Relaxed surfaces of CZr2N (P4/mmm)

Miller indices refer to the conventional cell with roughly a = 3.3 Å, c = 4.7 Å. A slab's termination, or an adsorbate's site, needn't be the most stable one. Unless it was free, the lattice is the bulk crystal's, which may come from another functional.

A (110) slab (7 C, 7 N and 14 Zr atoms), relaxed in r2SCAN:
28
Lattice="4.6421 0 0 0 4.6512 0 0 0 28.9536" pbc="T T F"
C 0 0 7.464
Zr 2.321 0 7.632
Zr 0 2.326 7.585
N 2.321 2.326 7.566
N 2.321 0 9.795
C 0 2.326 9.775
Zr 0 0 9.857
Zr 2.321 2.326 9.866
Zr 2.321 0 12.132
C 0 0 12.158
Zr 0 2.326 12.158
N 2.321 2.326 12.184
Zr 0 0 14.477
N 2.321 0 14.477
C 0 2.326 14.477
Zr 2.321 2.326 14.477
C 0 0 16.796
Zr 2.321 0 16.822
Zr 0 2.326 16.796
N 2.321 2.326 16.77
Zr 0 0 19.097
Zr 2.321 2.326 19.088
N 2.321 0 19.158
C 0 2.326 19.179
Zr 2.321 0 21.321
Zr 0 2.326 21.369
N 2.321 2.326 21.387
C 0 0 21.489

A (001) slab (3 C, 3 N and 6 Zr atoms), relaxed in r2SCAN with the first 4 atoms held:
12
Lattice="3.2889 0 0 0 3.2889 0 0 0 26.6053" pbc="T T F"
Zr 0 0 12.142
N 1.644 1.644 12.142
C 0 0 14.463
Zr 1.644 1.644 14.463
N 1.644 1.644 7.497
Zr 0 0 7.614
C 0 0 9.778
Zr 1.644 1.644 9.854
Zr 0 0 16.774
N 1.644 1.644 16.827
Zr 1.644 1.644 19.017
C 0 0 19.083
